Crystal record: Cs4SnS4 (P-43m)

The formula and the starting structure were drawn at random, so another structure may well be more stable.

Method
PBE: plane-wave DFT (GPAW), gave the structure
HSE06@PBE: hybrid DFT (GPAW), at the PBE geometry
PET-MAD-S 1.6: machine-learned potential, relaxed for itself
r2SCAN: meta-GGA DFT (GPAW), at the PBE geometry

Computing times, on virtual CPUs of a shared server
Method | k-points | One run
PBE (GPAW) | 4×4×4 | 88 s on 2 CPUs
r2SCAN (GPAW) | 4×4×4 | 3.9 min on 2 CPUs
HSE06@PBE (GPAW) | 2×2×2 | 81 s on 2 CPUs
PET-MAD-S 1.6 | n/a | under 1 s on 1 CPU
One run is the wall time to compute the 9-atom cell from scratch, at fixed geometry with those k-points, plus any analysis of its bands, orbitals and charges, which differs between methods.

The formation energy's elemental references include the S8 molecule.

Properties
Property | Method and value
Band gap (eV) | PBE gives 2.17, HSE06@PBE gives 3.20, r2SCAN gives 2.63
Formation energy (eV/atom) | PBE gives −1.002, PET-MAD-S 1.6 gives −1.212
Volume per atom (Å³) | PBE gives 40.14, PET-MAD-S 1.6 gives 38.37
Bulk modulus (GPa) | PBE gives 11, PET-MAD-S 1.6 gives 15
Harmonic-mean electron mass (m_e) | PBE gives 0.500
Shear modulus (GPa) | PBE gives 5, PET-MAD-S 1.6 gives 9
Highest TO phonon at Γ (cm⁻¹) | PBE gives 308, PET-MAD-S 1.6 gives 318

In PBE the gap is direct; the valence edge is mainly S p; the conduction edge is mainly S p, Sn s and S s.

Stability
At 0 K, PBE finds no imaginary vibration at the zone centre.

Structure
The crystal is cubic, P-43m (No. 215), with a = 7.122 Å. Its sites are S 4e (0.302, 0.302, 0.698); Sn 1b (1/2, 1/2, 1/2); Cs 4e (0.213, 0.213, 0.213).